Relaxed point defects in K3Zn3PAs2 (Cmcm)

Each is one defect in a periodic cell, named by the atoms that it adds and removes. Nearby atoms may have rearranged, and its site needn't be the most stable one. Unless it was free, the lattice is the bulk crystal's, which may come from another functional.

One P vacancy (As12K18P5Zn18, charge +3), loosely relaxed in r2SCAN:
53
Lattice="0 0 -10.2208 -12.4762 0 0 -6.2381 10.8087 0" pbc="T T T"
Zn -9.886 0.898 -7.665
Zn -2.589 0.908 -7.666
Zn -6.223 1.096 -7.665
As -8.239 2.464 -7.664
As -4.236 2.489 -7.665
Zn -8.223 4.857 -7.666
Zn -4.277 4.88 -7.666
Zn -12.48 5.397 -7.666
As -14.664 6.039 -7.672
As -10.297 6.043 -7.669
P -6.257 5.996 -7.665
Zn -6.229 8.27 -7.665
Zn -14.453 8.463 -7.666
Zn -10.479 8.475 -7.666
As -16.654 9.496 -7.654
As -8.279 9.498 -7.665
P -12.473 9.611 -7.667
K -10.338 3.638 -5.031
K -6.239 3.614 -5.018
K -2.134 3.639 -5.037
K -8.305 7.204 -5.02
K -4.168 7.204 -5.014
K -12.472 7.274 -4.966
K -6.236 10.734 -5.033
K -14.489 10.782 -4.963
K -10.451 10.783 -4.964
As -10.405 1.205 -2.553
P -6.237 1.206 -2.555
As -2.077 1.203 -2.555
Zn -8.266 2.37 -2.555
Zn -4.217 2.374 -2.555
Zn -12.482 2.471 -2.555
P -12.474 4.805 -2.557
As -8.317 4.805 -2.555
As -4.163 4.805 -2.553
Zn -14.505 5.967 -2.555
Zn -10.452 5.971 -2.556
Zn -6.244 6.071 -2.555
As -14.562 8.403 -2.555
As -10.392 8.404 -2.556
P -6.235 8.409 -2.556
Zn -16.693 9.576 -2.555
Zn -8.261 9.571 -2.555
Zn -12.48 9.669 -2.555
K -10.338 3.638 -0.079
K -6.241 3.614 -0.091
K -2.134 3.637 -0.074
K -8.303 7.206 -0.091
K -4.168 7.207 -0.094
K -12.471 7.274 -0.147
K -6.234 10.733 -0.075
K -14.488 10.782 -0.145
K -10.451 10.783 -0.147

One P vacancy (As12K18P5Zn18, charge -3), relaxed in r2SCAN:
53
Lattice="0 0 -10.2208 -12.4762 0 0 -6.2381 10.8087 0" pbc="T T T"
K -10.433 3.585 -10.186
K -6.274 3.566 -10.168
K -8.359 7.194 -10.173
K -4.218 7.167 -10.173
K -4.097 0.028 -10.084
K -2.135 3.533 -10.122
K -12.523 7.149 -10.145
K -14.622 10.796 -10.138
K -6.313 10.793 -10.12
Zn -10.523 1.095 -7.655
Zn -6.214 1.192 -7.661
As -8.355 2.349 -7.667
As -4.113 2.382 -7.667
Zn -12.368 2.466 -7.673
Zn -12.632 4.748 -7.676
Zn -8.337 4.795 -7.665
Zn -4.306 4.775 -7.666
As -10.461 6.002 -7.666
P -6.319 5.962 -7.664
As -14.667 6.053 -7.658
Zn -6.336 8.298 -7.662
Zn -14.511 8.432 -7.665
Zn -10.396 8.435 -7.67
As -16.647 9.489 -7.671
P -12.479 9.608 -7.665
As -8.312 9.657 -7.662
K -4.104 0.036 -5.247
K -2.134 3.543 -5.211
K -6.274 3.571 -5.158
K -12.521 7.148 -5.192
K -8.365 7.195 -5.161
K -4.223 7.176 -5.156
K -14.623 10.796 -5.186
K -6.324 10.804 -5.209
K -10.433 3.58 -5.148
P -6.267 1.183 -2.56
As -2.114 1.178 -2.556
Zn -12.507 2.457 -2.554
P -12.515 4.802 -2.574
As -8.362 4.775 -2.555
As -4.204 4.779 -2.563
Zn -14.534 5.944 -2.553
Zn -10.503 5.961 -2.562
Zn -6.288 6.047 -2.554
As -14.59 8.384 -2.555
Zn -16.727 9.557 -2.557
Zn -8.297 9.56 -2.561
Zn -12.512 9.66 -2.555
As -10.43 1.164 -2.541
Zn -8.304 2.325 -2.549
Zn -4.244 2.337 -2.548
As -10.435 8.396 -2.549
P -6.274 8.384 -2.543

One P vacancy (As12K18P5Zn18, charge -1), relaxed in r2SCAN:
53
Lattice="0 0 -10.2208 -12.4762 0 0 -6.2381 10.8087 0" pbc="T T T"
K -4.17 0 -10.193
K -12.422 0.065 -10.181
K -6.22 3.623 -10.192
K -12.481 7.104 -10.164
K -16.608 7.21 -10.191
K -8.301 7.203 -10.19
K -8.352 0.018 -10.132
Zn -12.522 4.312 -8.098
Zn -6.256 1.155 -7.667
Zn -1.931 1.286 -7.663
As -8.357 2.426 -7.677
Zn -8.236 4.853 -7.665
As -14.494 5.973 -7.672
As -10.4 5.958 -7.653
P -6.216 6.016 -7.665
Zn -14.532 8.42 -7.664
Zn -10.446 8.414 -7.664
Zn -6.165 8.353 -7.682
P -12.464 9.615 -7.666
As -8.263 9.642 -7.718
As -16.633 9.674 -7.659
As -4.102 2.432 -7.613
Zn -4.167 4.893 -7.647
Zn -10.838 1.404 -7.235
K -8.403 0.044 -5.169
K -12.476 7.166 -5.197
K -14.467 3.619 -5.149
K -6.234 3.619 -5.141
K -10.361 3.691 -5.071
K -16.617 7.227 -5.141
K -8.292 7.213 -5.14
K -10.403 10.805 -5.139
K -6.274 10.678 -5.009
P -6.234 1.201 -2.559
As -2.084 1.199 -2.552
Zn -8.253 2.362 -2.552
Zn -4.222 2.369 -2.585
Zn -12.475 2.473 -2.554
P -12.468 4.812 -2.611
As -8.306 4.81 -2.554
As -4.16 4.812 -2.605
Zn -14.491 5.98 -2.59
Zn -10.451 5.983 -2.558
Zn -6.236 6.08 -2.555
As -14.553 8.41 -2.556
As -10.403 8.409 -2.552
Zn -12.489 9.674 -2.555
As -10.393 1.203 -2.509
P -6.232 8.411 -2.509
Zn -16.681 9.576 -2.522
Zn -8.271 9.567 -2.517
K -2.209 3.635 -0.098
K -10.299 3.593 -0.037

One As vacancy (As11K18P6Zn18, charge +3), loosely relaxed in r2SCAN:
53
Lattice="0 0 -10.2208 -12.4762 0 0 -6.2381 10.8087 0" pbc="T T T"
Zn -5.677 0.809 -7.666
Zn -11.007 0.916 -7.667
Zn -2.036 1.193 -7.666
P -12.565 2.468 -7.669
As -4.116 2.471 -7.665
Zn -12.533 4.763 -7.667
Zn -4.181 4.872 -7.667
Zn -8.269 5.479 -7.668
As -14.565 5.994 -7.667
As -10.481 6.011 -7.675
P -6.154 6.049 -7.67
Zn -14.489 8.37 -7.666
Zn -10.404 8.45 -7.667
Zn -6.257 8.381 -7.667
As -16.589 9.534 -7.664
P -12.489 9.497 -7.662
As -8.313 9.607 -7.668
K -14.554 3.611 -5.032
K -10.463 3.63 -5.039
K -6.188 3.643 -5.037
K -16.631 7.205 -5.031
K -12.48 7.196 -5.029
K -8.312 7.275 -4.961
K -14.543 10.746 -5.039
K -10.335 10.781 -4.958
K -6.287 10.771 -4.959
As -10.393 1.201 -2.557
P -6.238 1.203 -2.555
As -2.082 1.207 -2.557
Zn -8.262 2.363 -2.556
Zn -4.218 2.375 -2.557
Zn -12.481 2.469 -2.557
P -12.475 4.804 -2.557
As -8.32 4.794 -2.559
As -4.16 4.806 -2.557
Zn -14.502 5.967 -2.556
Zn -10.458 5.967 -2.557
Zn -6.241 6.067 -2.557
As -14.556 8.401 -2.557
As -10.407 8.401 -2.557
P -6.234 8.406 -2.558
Zn -16.686 9.571 -2.557
Zn -8.269 9.573 -2.557
Zn -12.485 9.669 -2.557
K -8.311 7.275 -0.156
K -10.335 10.781 -0.155
K -6.287 10.77 -0.156
K -14.556 3.611 -0.082
K -10.464 3.628 -0.078
K -6.188 3.643 -0.077
K -16.63 7.208 -0.082
K -12.48 7.196 -0.086
K -14.542 10.745 -0.074

One As vacancy (As11K18P6Zn18, charge -3), relaxed in r2SCAN:
53
Lattice="0 0 -10.2208 -12.4762 0 0 -6.2381 10.8087 0" pbc="T T T"
K -6.27 3.59 -10.208
K -2.122 3.572 -10.172
K -12.53 7.165 -10.17
K -4.21 7.198 -10.177
K -10.442 3.5 -10.075
K -8.363 7.14 -10.142
K -14.624 10.782 -10.135
K -10.487 10.794 -10.138
K -12.407 0.062 -10.044
Zn -6.372 1.004 -7.663
Zn -2.048 1.303 -7.664
P -12.493 2.403 -7.663
As -4.238 2.353 -7.672
Zn -8.143 2.481 -7.687
Zn -12.577 4.694 -7.666
Zn -8.393 4.78 -7.672
Zn -4.305 4.804 -7.667
As -14.643 5.969 -7.666
As -10.493 6.02 -7.655
P -6.321 6 -7.668
Zn -6.178 8.332 -7.671
Zn -14.596 8.399 -7.663
Zn -10.476 8.409 -7.666
P -12.499 9.486 -7.676
As -8.332 9.607 -7.67
As -16.635 9.66 -7.662
K -12.414 0.069 -5.285
K -10.438 3.503 -5.257
K -2.12 3.578 -5.156
K -8.361 7.146 -5.201
K -12.535 7.175 -5.16
K -4.216 7.201 -5.161
K -14.633 10.8 -5.2
K -10.487 10.793 -5.193
K -6.272 3.579 -5.135
As -10.434 1.182 -2.553
As -2.104 1.172 -2.562
Zn -4.245 2.327 -2.553
P -12.515 4.783 -2.563
As -8.363 4.789 -2.579
As -4.205 4.778 -2.559
Zn -14.544 5.942 -2.556
Zn -10.486 5.94 -2.556
Zn -6.298 6.057 -2.567
As -10.433 8.381 -2.555
P -6.269 8.392 -2.554
Zn -16.737 9.568 -2.562
Zn -8.29 9.55 -2.556
Zn -12.512 9.653 -2.558
P -6.258 1.167 -2.546
Zn -8.285 2.347 -2.547
Zn -12.506 2.445 -2.549
As -14.597 8.382 -2.546

One As vacancy (As11K18P6Zn18, charge -1, atomic moments summing to 1 μB), relaxed in r2SCAN:
53
Lattice="0 0 -10.2208 -12.4762 0 0 -6.2381 10.8087 0" pbc="T T T"
K -12.441 0.016 -10.204
K -4.194 0.012 -10.165
K -14.533 3.607 -10.208
K -6.278 3.583 -10.161
K -16.628 7.221 -10.207
K -12.483 7.205 -10.209
K -8.321 7.174 -10.166
K -14.525 10.79 -10.21
Zn -10.332 1.31 -7.938
Zn -2.016 1.253 -7.675
As -4.179 2.412 -7.735
Zn -12.466 4.745 -7.665
Zn -4.201 4.848 -7.692
As -14.547 6.014 -7.677
As -10.384 5.995 -7.686
P -6.241 5.978 -7.735
Zn -6.227 8.323 -7.675
Zn -14.492 8.45 -7.666
Zn -10.484 8.435 -7.71
P -12.488 9.636 -7.687
As -8.313 9.611 -7.677
P -12.439 2.408 -7.595
As -16.62 9.637 -7.603
Zn -8.274 4.649 -7.467
Zn -6.403 1.224 -7.445
K -12.458 0.014 -5.169
K -4.203 0.024 -5.162
K -12.467 7.21 -5.15
K -8.316 7.159 -5.164
K -10.391 3.571 -5.144
K -6.203 3.616 -5.105
K -2.086 3.606 -5.134
K -4.168 7.19 -5.131
K -14.577 10.804 -5.117
As -10.397 1.197 -2.59
As -2.082 1.195 -2.56
Zn -8.261 2.361 -2.551
Zn -12.48 2.46 -2.572
P -12.471 4.801 -2.576
Zn -14.498 5.964 -2.561
Zn -10.451 5.972 -2.564
As -14.556 8.401 -2.567
As -10.397 8.406 -2.566
P -6.236 8.406 -2.555
Zn -16.696 9.574 -2.568
Zn -8.262 9.567 -2.559
Zn -12.478 9.67 -2.558
P -6.234 1.199 -2.523
Zn -4.215 2.364 -2.539
As -8.316 4.8 -2.529
As -4.16 4.801 -2.54
Zn -6.244 6.071 -2.543
K -10.413 3.646 -0.007

One Zn vacancy (As12K18P6Zn17, charge -2), loosely relaxed in r2SCAN:
53
Lattice="0 0 -10.2208 -12.4762 0 0 -6.2381 10.8087 0" pbc="T T T"
K -12.475 0.012 -10.182
K -6.241 3.617 -10.166
K -16.62 7.198 -10.18
K -8.318 7.207 -10.182
K -14.563 10.806 -10.167
K -10.397 10.804 -10.172
K -14.441 3.65 -10.056
K -12.471 7.095 -10.074
K -10.534 3.67 -10.03
Zn -6.242 1.134 -7.666
Zn -10.519 1.223 -7.667
Zn -1.963 1.215 -7.668
P -12.489 2.391 -7.67
As -8.326 2.422 -7.667
As -4.157 2.404 -7.667
Zn -8.278 4.924 -7.667
Zn -4.172 4.906 -7.667
As -14.524 5.983 -7.666
As -10.396 6.012 -7.666
P -6.22 6.007 -7.669
Zn -6.225 8.346 -7.667
Zn -14.526 8.376 -7.666
Zn -10.402 8.394 -7.665
As -16.624 9.608 -7.667
P -12.471 9.592 -7.666
As -8.308 9.614 -7.665
K -14.441 3.651 -5.28
K -10.535 3.669 -5.305
K -12.47 7.097 -5.257
K -12.476 0.012 -5.153
K -6.243 3.617 -5.167
K -16.62 7.198 -5.153
K -14.563 10.807 -5.166
K -10.396 10.805 -5.161
K -8.317 7.204 -5.15
As -10.404 1.207 -2.556
P -6.241 1.203 -2.555
As -2.081 1.206 -2.558
Zn -8.277 2.373 -2.556
Zn -4.213 2.372 -2.556
Zn -12.482 2.475 -2.556
P -12.474 4.806 -2.556
As -8.324 4.803 -2.554
As -4.157 4.801 -2.557
Zn -14.498 5.962 -2.556
Zn -10.458 5.966 -2.556
Zn -6.244 6.067 -2.556
As -14.554 8.401 -2.557
As -10.404 8.402 -2.555
P -6.237 8.408 -2.557
Zn -16.69 9.577 -2.557
Zn -8.268 9.574 -2.556
Zn -12.483 9.665 -2.556

One interstitial P atom (As12K18P7Zn18, charge +1), loosely relaxed in r2SCAN:
55
Lattice="0 0 -10.2208 -12.4762 0 0 -6.2381 10.8087 0" pbc="T T T"
K -4.149 0.001 -10.219
K -8.321 7.162 -10.218
K -14.525 10.783 -10.218
K -6.221 10.779 -10.202
P -12.83 2.742 -8.507
Zn -12.421 4.948 -7.831
Zn -2.083 1.187 -7.686
As -8.23 2.395 -7.689
As -14.606 6.004 -7.714
Zn -6.266 8.3 -7.659
Zn -10.429 8.448 -7.67
P -12.45 9.59 -7.65
As -8.304 9.571 -7.683
Zn -6.188 1.101 -7.621
As -4.169 2.398 -7.597
Zn -8.242 4.816 -7.649
Zn -4.251 4.798 -7.637
As -10.341 6.025 -7.613
P -6.24 5.984 -7.646
Zn -14.434 8.444 -7.649
As -16.627 9.519 -7.566
Zn -10.195 1.143 -7.435
P -12.286 1.836 -6.713
K -6.252 3.569 -5.066
K -2.068 3.563 -5.087
K -12.455 7.19 -5.072
K -4.161 7.157 -5.051
K -10.344 10.779 -5.076
K -10.287 3.648 -4.978
K -8.319 7.175 -5.048
K -14.505 10.764 -5.003
K -6.275 10.391 -4.834
As -4.182 4.778 -2.658
Zn -4.224 2.326 -2.595
P -12.48 4.773 -2.574
Zn -14.503 5.942 -2.592
As -10.397 1.153 -2.508
P -6.235 1.167 -2.539
As -2.088 1.156 -2.522
Zn -8.26 2.32 -2.535
Zn -12.485 2.428 -2.542
As -8.316 4.769 -2.53
Zn -10.463 5.942 -2.539
Zn -6.253 6.032 -2.525
As -14.552 8.37 -2.534
As -10.402 8.371 -2.538
Zn -16.683 9.527 -2.466
Zn -12.472 9.644 -2.538
P -6.239 8.351 -2.386
Zn -8.279 9.527 -2.446
K -2.368 3.704 -0.217
K -10.284 3.614 -0.085
K -12.464 7.215 -0.065
K -6.229 3.563 -0.023
K -4.172 7.172 -0.013

One interstitial P atom (As12K18P7Zn18, charge -3), relaxed in r2SCAN:
55
Lattice="0 0 -10.2208 -12.4762 0 0 -6.2381 10.8087 0" pbc="T T T"
K -4.058 0.074 -10.156
K -8.433 0.09 -10.143
K -12.472 7.073 -10.148
P -12.474 2.414 -9.042
Zn -6.231 1.198 -7.678
As -8.358 2.445 -7.679
As -4.099 2.425 -7.692
Zn -8.24 4.871 -7.724
Zn -4.195 4.859 -7.733
As -14.518 5.979 -7.691
As -10.4 5.976 -7.677
P -6.219 6.035 -7.74
Zn -14.533 8.436 -7.674
Zn -10.414 8.443 -7.674
Zn -6.227 8.376 -7.724
P -12.476 9.628 -7.686
As -16.655 9.682 -7.681
As -8.283 9.683 -7.676
Zn -10.848 1.5 -7.567
Zn -1.634 1.487 -7.568
Zn -12.464 4.298 -7.568
P -12.474 2.441 -5.896
K -8.406 0.073 -5.225
K -4.095 0.06 -5.216
K -6.232 3.62 -5.167
K -12.475 7.116 -5.224
K -16.633 7.231 -5.17
K -8.315 7.234 -5.168
K -10.046 3.818 -5.066
K -2.431 3.81 -5.07
K -6.246 10.456 -5.059
Zn -12.478 2.492 -3.36
As -10.395 1.225 -2.601
P -6.245 1.213 -2.555
As -2.102 1.21 -2.635
Zn -8.272 2.344 -2.595
Zn -4.219 2.338 -2.599
P -12.471 4.828 -2.647
As -8.295 4.841 -2.552
As -4.19 4.838 -2.566
Zn -14.46 6.001 -2.613
Zn -10.496 6.009 -2.604
Zn -6.245 6.101 -2.57
As -14.556 8.424 -2.581
P -6.243 8.415 -2.574
Zn -16.662 9.623 -2.607
Zn -8.311 9.613 -2.604
Zn -12.494 9.693 -2.568
As -10.419 8.426 -2.547
K -10.272 3.698 -0.198
K -2.193 3.683 -0.221
K -6.248 10.669 -0.202
K -6.231 3.599 -0.008
K -16.612 7.238 -0.011
K -8.329 7.239 -0.002

One interstitial As atom (As13K18P6Zn18, charge +1), loosely relaxed in r2SCAN:
55
Lattice="0 0 -10.2208 -12.4762 0 0 -6.2381 10.8087 0" pbc="T T T"
P -12.689 2.588 -8.143
Zn -10.795 1.447 -7.87
Zn -2.086 1.295 -7.801
Zn -12.524 4.854 -7.772
P -12.413 9.614 -7.838
As -16.605 9.718 -7.761
Zn -6.184 1.122 -7.725
As -4.198 2.466 -7.684
Zn -4.228 4.898 -7.673
As -10.404 6.03 -7.659
P -6.257 6.036 -7.703
As -14.597 6.097 -7.658
Zn -6.265 8.387 -7.654
Zn -14.449 8.502 -7.737
Zn -10.404 8.462 -7.711
As -8.302 9.669 -7.696
As -8.331 2.325 -7.561
Zn -8.295 4.876 -7.598
As -9.679 0.75 -5.922
K -14.554 3.657 -5.161
K -0.145 0.044 -5.116
K -3.983 0.057 -5.118
K -6.222 3.624 -5.102
K -10.475 3.734 -5.111
K -12.428 7.131 -5.112
K -8.296 7.241 -5.099
K -16.596 7.315 -5.116
K -13.46 10.354 -4.913
As -10.359 1.235 -2.698
As -2.059 1.242 -2.611
Zn -8.212 2.369 -2.607
Zn -4.191 2.417 -2.557
Zn -12.459 2.507 -2.613
P -12.456 4.84 -2.607
As -8.289 4.822 -2.58
As -4.147 4.854 -2.649
Zn -14.482 6.008 -2.578
Zn -10.424 5.991 -2.572
Zn -6.226 6.115 -2.599
As -10.344 8.425 -2.569
P -6.187 8.45 -2.605
Zn -16.621 9.612 -2.617
Zn -8.217 9.602 -2.569
P -6.177 1.232 -2.379
As -14.498 8.428 -2.439
Zn -12.383 9.674 -2.299
K -12.496 0.037 -0.143
K -10.396 3.668 -0.115
K -2.183 3.725 -0.136
K -16.64 7.247 -0.055
K -8.339 0.086 -0.016
K -4.074 0.053 -0.023
K -6.232 3.666 -0.039
K -12.437 7.183 -0.024
K -8.287 7.227 -0.035

One interstitial As atom (As13K18P6Zn18, charge -3), relaxed in r2SCAN:
55
Lattice="0 0 -10.2208 -12.4762 0 0 -6.2381 10.8087 0" pbc="T T T"
K -4.074 0.037 -10.193
K -8.414 0.053 -10.181
K -12.471 7.068 -10.178
As -12.472 2.41 -9.542
Zn -1.674 1.439 -7.795
Zn -10.809 1.453 -7.799
Zn -12.466 4.316 -7.797
Zn -6.232 1.17 -7.727
As -8.354 2.42 -7.713
As -4.106 2.399 -7.716
Zn -8.237 4.847 -7.672
Zn -4.195 4.834 -7.667
As -14.521 5.964 -7.707
As -10.397 5.958 -7.711
P -6.216 6.014 -7.681
Zn -14.531 8.419 -7.728
Zn -10.412 8.421 -7.724
Zn -6.226 8.356 -7.679
P -12.473 9.603 -7.722
As -16.652 9.658 -7.711
As -8.285 9.657 -7.715
P -12.48 2.4 -6.367
K -8.412 0.056 -5.255
K -12.472 7.074 -5.252
K -4.072 0.052 -5.246
K -6.23 3.579 -5.178
K -16.613 7.221 -5.173
K -8.326 7.225 -5.181
K -10.269 3.674 -4.986
K -2.206 3.672 -4.966
K -6.242 10.644 -4.994
As -10.38 1.198 -2.591
P -6.237 1.191 -2.624
As -2.104 1.186 -2.587
Zn -8.261 2.322 -2.603
Zn -4.216 2.32 -2.59
P -12.467 4.816 -2.606
As -8.291 4.821 -2.642
As -4.191 4.82 -2.628
Zn -14.46 5.982 -2.583
Zn -10.49 5.992 -2.595
Zn -6.244 6.081 -2.621
As -14.55 8.402 -2.59
As -10.414 8.408 -2.613
P -6.236 8.393 -2.628
Zn -16.655 9.599 -2.594
Zn -8.304 9.591 -2.6
Zn -12.49 9.671 -2.604
Zn -12.474 2.476 -1.943
K -10.018 3.803 -0.13
K -2.451 3.797 -0.124
K -6.24 10.405 -0.147
K -6.232 3.595 -0.021
K -16.627 7.211 -0.018
K -8.316 7.217 -0.018

One interstitial As atom (As13K18P6Zn18, charge -2, atomic moments summing to 0.5 μB), loosely relaxed in r2SCAN:
55
Lattice="0 0 -10.2208 -12.4762 0 0 -6.2381 10.8087 0" pbc="T T T"
K -4.098 0.041 -10.155
K -6.237 3.599 -10.202
K -16.627 7.222 -10.205
K -8.322 7.223 -10.199
K -8.384 0.047 -10.147
K -12.477 7.12 -10.146
P -12.47 2.407 -8.905
Zn -6.236 1.165 -7.664
As -8.345 2.425 -7.672
As -4.124 2.404 -7.674
Zn -4.203 4.837 -7.685
Zn -8.238 4.853 -7.681
As -14.539 5.982 -7.675
As -10.392 5.973 -7.676
P -6.221 6.02 -7.663
Zn -14.52 8.428 -7.666
Zn -10.425 8.427 -7.668
Zn -6.231 8.361 -7.674
As -16.646 9.642 -7.673
P -12.473 9.61 -7.663
As -8.3 9.644 -7.676
Zn -10.679 1.378 -7.637
Zn -1.789 1.373 -7.642
Zn -12.467 4.477 -7.643
As -12.474 2.413 -6.152
K -4.082 0.049 -5.18
K -8.398 0.055 -5.186
K -12.474 7.11 -5.187
K -6.234 3.601 -5.13
K -16.628 7.22 -5.127
K -8.326 7.222 -5.13
K -10.118 3.769 -4.996
K -2.358 3.764 -4.997
K -6.241 10.499 -4.992
Zn -12.483 2.475 -2.808
As -10.377 1.195 -2.551
P -6.243 1.202 -2.555
As -2.108 1.196 -2.555
Zn -8.262 2.346 -2.55
P -12.481 4.834 -2.561
Zn -14.483 5.997 -2.553
As -14.548 8.421 -2.565
As -10.407 8.416 -2.554
Zn -16.671 9.587 -2.552
Zn -12.482 9.684 -2.559
Zn -4.228 2.343 -2.55
As -8.3 4.831 -2.527
As -4.191 4.828 -2.531
Zn -10.488 5.999 -2.549
Zn -6.25 6.086 -2.543
P -6.24 8.396 -2.532
Zn -8.289 9.587 -2.547
K -10.249 3.692 -0.134
K -2.226 3.69 -0.137
K -6.237 10.638 -0.129

P in place of one K atom (As12K17P7Zn18, charge -4), loosely relaxed in r2SCAN:
54
Lattice="0 0 -10.2208 -12.4762 0 0 -6.2381 10.8087 0" pbc="T T T"
K -12.501 7.19 -10.205
K -4.234 7.289 -10.219
P -12.573 1.056 -10.075
Zn -10.92 1.119 -8.109
Zn -1.641 1.155 -8.124
Zn -6.248 1.142 -7.847
As -8.416 2.319 -7.836
As -4.089 2.301 -7.82
Zn -4.233 4.731 -7.736
Zn -8.288 4.75 -7.746
P -6.262 5.921 -7.68
As -14.581 5.976 -7.674
As -10.407 5.987 -7.709
Zn -6.272 8.276 -7.66
Zn -14.548 8.417 -7.67
Zn -10.457 8.424 -7.688
P -12.508 9.58 -7.746
Zn -12.484 4.689 -7.573
As -8.332 9.539 -7.587
As -16.677 9.532 -7.508
P -12.493 2.49 -6.988
K -8.346 0.024 -5.254
K -6.258 3.524 -5.182
K -10.363 10.757 -5.176
K -4.184 7.147 -5.109
K -12.496 7.162 -5.114
K -6.326 10.78 -5.093
K -10.373 3.589 -5.045
K -2.139 3.554 -5.043
K -8.354 7.297 -4.986
As -2.161 1.147 -2.852
As -10.343 1.168 -2.832
P -6.244 1.145 -2.596
Zn -8.253 2.323 -2.619
Zn -4.218 2.31 -2.574
As -8.358 4.798 -2.554
As -4.206 4.778 -2.569
As -14.551 8.348 -2.578
As -10.406 8.364 -2.579
P -6.175 8.408 -2.612
Zn -16.635 9.557 -2.632
Zn -12.46 9.583 -2.56
P -12.514 4.691 -2.455
Zn -14.495 5.91 -2.513
Zn -10.595 5.988 -2.517
Zn -6.267 6.067 -2.519
Zn -12.535 2.276 -2.134
Zn -6.921 10.376 -1.54
K -6.268 3.542 -0.067
K -8.307 7.353 -0.112
K -10.136 10.739 -0.135
K -10.45 3.566 -0.03
K -2.11 3.593 -0.023
K -14.813 10.785 -0.046

P in place of one K atom (As12K17P7Zn18, charge +1, atomic moments summing to 0.5 μB), relaxed in r2SCAN:
54
Lattice="0 0 -10.2208 -12.4762 0 0 -6.2381 10.8087 0" pbc="T T T"
K -4.267 0.002 -10.172
K -6.273 3.48 -10.179
K -10.306 3.596 -10.161
K -2.08 3.586 -10.158
K -8.334 7.18 -10.214
K -12.421 7.26 -10.157
As -16.518 9.665 -8.27
Zn -10.38 1.299 -7.802
Zn -6.195 8.352 -7.821
Zn -14.4 8.465 -7.795
Zn -2.005 1.25 -7.671
P -12.444 2.398 -7.681
As -4.146 2.397 -7.674
Zn -12.439 4.745 -7.659
Zn -4.181 4.827 -7.67
As -14.528 6.025 -7.663
P -6.193 6.023 -7.659
As -8.263 9.618 -7.657
Zn -6.249 1.114 -7.644
Zn -8.222 4.854 -7.608
As -10.361 6.009 -7.621
Zn -10.408 8.439 -7.596
As -8.281 2.425 -7.51
P -12.422 9.604 -7.486
K -12.459 0.003 -5.134
K -4.134 0.011 -5.121
K -14.525 3.609 -5.114
K -10.398 3.608 -5.095
K -6.2 3.599 -5.121
K -12.463 7.194 -5.093
K -8.309 7.194 -5.131
K -4.158 7.193 -5.136
K -14.524 10.802 -5.085
P -6.174 1.22 -2.675
P -6.334 8.335 -2.673
As -2.064 1.18 -2.581
Zn -4.172 2.38 -2.587
As -8.338 4.754 -2.554
As -4.155 4.806 -2.577
Zn -6.27 6.004 -2.578
Zn -8.32 9.559 -2.58
Zn -8.176 2.324 -2.488
Zn -10.442 5.964 -2.5
As -10.437 8.392 -2.545
Zn -12.461 9.744 -2.483
Zn -12.502 2.458 -2.421
P -12.458 4.799 -2.422
Zn -14.505 5.932 -2.422
Zn -16.861 9.465 -2.422
As -10.334 1.127 -2.348
As -14.58 8.476 -2.337
P -15.53 10.233 -0.508
K -0.169 0.009 -0.016
K -4.228 7.029 -0.016

P in place of one K atom (As12K17P7Zn18, charge -1, atomic moments summing to 0.5 μB), relaxed in r2SCAN:
54
Lattice="0 0 -10.2208 -12.4762 0 0 -6.2381 10.8087 0" pbc="T T T"
K -8.443 0.024 -10.166
K -4.035 0.016 -10.177
K -14.486 3.505 -10.194
K -10.476 3.507 -10.199
K -6.248 3.582 -10.199
K -16.546 7.123 -10.159
K -8.404 7.135 -10.174
K -12.481 7.231 -10.161
Zn -6.238 8.417 -8.003
Zn -6.233 1.146 -7.669
Zn -10.495 1.218 -7.669
Zn -1.98 1.208 -7.668
As -8.331 2.402 -7.667
As -4.142 2.402 -7.668
Zn -8.246 4.838 -7.672
Zn -4.235 4.841 -7.668
P -6.246 6.028 -7.678
P -12.482 2.427 -7.565
Zn -12.473 4.748 -7.62
As -14.555 6.012 -7.623
As -10.4 6.016 -7.642
Zn -14.509 8.462 -7.635
Zn -10.453 8.466 -7.639
As -16.623 9.615 -7.57
P -12.485 9.618 -7.639
As -8.334 9.607 -7.57
K -14.563 3.638 -5.129
K -10.399 3.637 -5.132
K -6.243 3.578 -5.137
K -12.486 7.247 -5.081
K -8.304 7.243 -5.147
K -4.198 7.253 -5.139
K -14.591 10.801 -5.08
K -10.382 10.798 -5.084
K -6.236 10.79 -5.142
P -6.274 8.307 -2.75
As -10.409 1.296 -2.704
As -2.094 1.284 -2.712
Zn -8.267 2.368 -2.564
Zn -4.235 2.368 -2.557
Zn -12.491 2.507 -2.56
Zn -6.252 5.971 -2.562
P -6.249 1.205 -2.5
As -8.346 4.796 -2.549
As -4.152 4.796 -2.528
P -12.484 4.859 -2.52
Zn -14.508 6.021 -2.506
Zn -10.461 6.017 -2.522
As -10.363 8.449 -2.503
As -14.636 8.456 -2.486
Zn -12.5 9.677 -2.48
Zn -8.188 9.717 -2.351
Zn -16.8 9.747 -2.275
P -6.222 9.251 -0.727
